Relaxed crystal structures

BaZn2(BO3)2 (P212121), relaxed in r2SCAN:
{"group": "P2_12_12_1", "cell": {"a": 4.922, "b": 9.307, "c": 12.131}, "sites": [["Ba", "4a", 0.0306, 0.1047, 0.271], ["Zn", "4a", 0.0473, 0.1302, 0.6052], ["Zn", "4a", 0.0497, 0.3417, 0.0314], ["B", "4a", 0.0303, 0.166, 0.8337], ["B", "4a", 0.0598, 0.4105, 0.5067], ["O", "4a", 0.0372, 0.8342, 0.9054], ["O", "4a", 0.0867, 0.9386, 0.0861], ["O", "4a", 0.0997, 0.5932, 0.748], ["O", "4a", 0.1219, 0.7495, 0.5926], ["O", "4a", 0.1692, 0.5394, 0.0128], ["O", "4a", 0.1922, 0.8335, 0.3425]]}

Sr2Ca(BO3)2 (C2/c), relaxed in r2SCAN:
{"group": "C2/c", "cell": {"a": 10.1, "b": 8.597, "c": 6.594, "beta": 95.08}, "sites": [["Ca", "4e", 0, 0.0936, 0.75], ["Sr", "8f", 0.1735, 0.5731, 0.1151], ["B", "8f", 0.8741, 0.765, 0.8969], ["O", "8f", 0.8684, 0.9263, 0.9191], ["O", "8f", 0.9343, 0.6777, 0.0559], ["O", "8f", 0.8163, 0.695, 0.724]]}

Ra2Mg(BO3)2 (R-3m), relaxed in r2SCAN:
{"group": "R-3m", "cell": {"a": 5.435, "c": 17.055}, "sites": [["Ra", "6c", 0, 0, 0.2244], ["Mg", "3a", 0, 0, 0], ["B", "6c", 0, 0, 0.4071], ["O", "18h", 0.1476, 0.8524, 0.5937]]}
